Relaxed crystal structures

V12P7 (P-6), relaxed in r2SCAN:
{"group": "P-6", "cell": {"a": 9.267, "c": 3.216}, "sites": [["V", "3j", 0.013, 0.2656, 0], ["V", "3j", 0.1304, 0.6272, 0], ["V", "3k", 0.2013, 0.1975, 0.5], ["V", "3k", 0.5105, 0.1324, 0.5], ["P", "1a", 0, 0, 0], ["P", "3j", 0.4417, 0.2846, 0], ["P", "3k", 0.1706, 0.4628, 0.5]]}

VNiP (Pnma), relaxed in r2SCAN:
{"group": "Pnma", "cell": {"a": 5.85, "b": 3.514, "c": 6.807}, "sites": [["V", "4c", 0.0273, 0.25, 0.6687], ["Ni", "4c", 0.1438, 0.25, 0.0649], ["P", "4c", 0.7654, 0.25, 0.1252]]}

V3P (Pm-3n), relaxed in r2SCAN:
{"group": "Pm-3n", "cell": {"a": 4.6}, "sites": [["V", "6c", 0.25, 0, 0.5], ["P", "2a", 0, 0, 0]]}

VNiP (P-62m), relaxed in r2SCAN:
{"group": "P-62m", "cell": {"a": 5.845, "c": 3.55}, "sites": [["V", "3g", 0.5859, 0, 0.5], ["Ni", "3f", 0.2533, 0, 0], ["P", "2c", "1/3", "2/3", 0], ["P", "1b", 0, 0, 0.5]]}

V2MoP (P42/mmc), relaxed in r2SCAN:
{"group": "P4_2/mmc", "cell": {"a": 4.636, "c": 4.806}, "sites": [["V", "4k", 0.2508, 0.5, 0.5], ["Mo", "2e", 0, 0, 0.25], ["P", "2c", 0, 0.5, 0]]}

V5P3 (P63/mcm), relaxed in r2SCAN:
{"group": "P6_3/mcm", "cell": {"a": 6.923, "c": 4.787}, "sites": [["V", "4d", "1/3", "2/3", 0], ["V", "6g", 0.2551, 0, 0.25], ["P", "6g", 0.6139, 0, 0.25]]}

VCuP (Pnma), relaxed in r2SCAN:
{"group": "Pnma", "cell": {"a": 6.021, "b": 3.526, "c": 7.213}, "sites": [["V", "4c", 0.0446, 0.25, 0.6688], ["Cu", "4c", 0.1299, 0.25, 0.0621], ["P", "4c", 0.7477, 0.25, 0.132]]}

VCrP (Pnma), relaxed in r2SCAN:
{"group": "Pnma", "cell": {"a": 5.959, "b": 3.441, "c": 7.206}, "sites": [["V", "4c", 0.0404, 0.25, 0.6712], ["Cr", "4c", 0.1399, 0.25, 0.0551], ["P", "4c", 0.7526, 0.25, 0.1373]]}
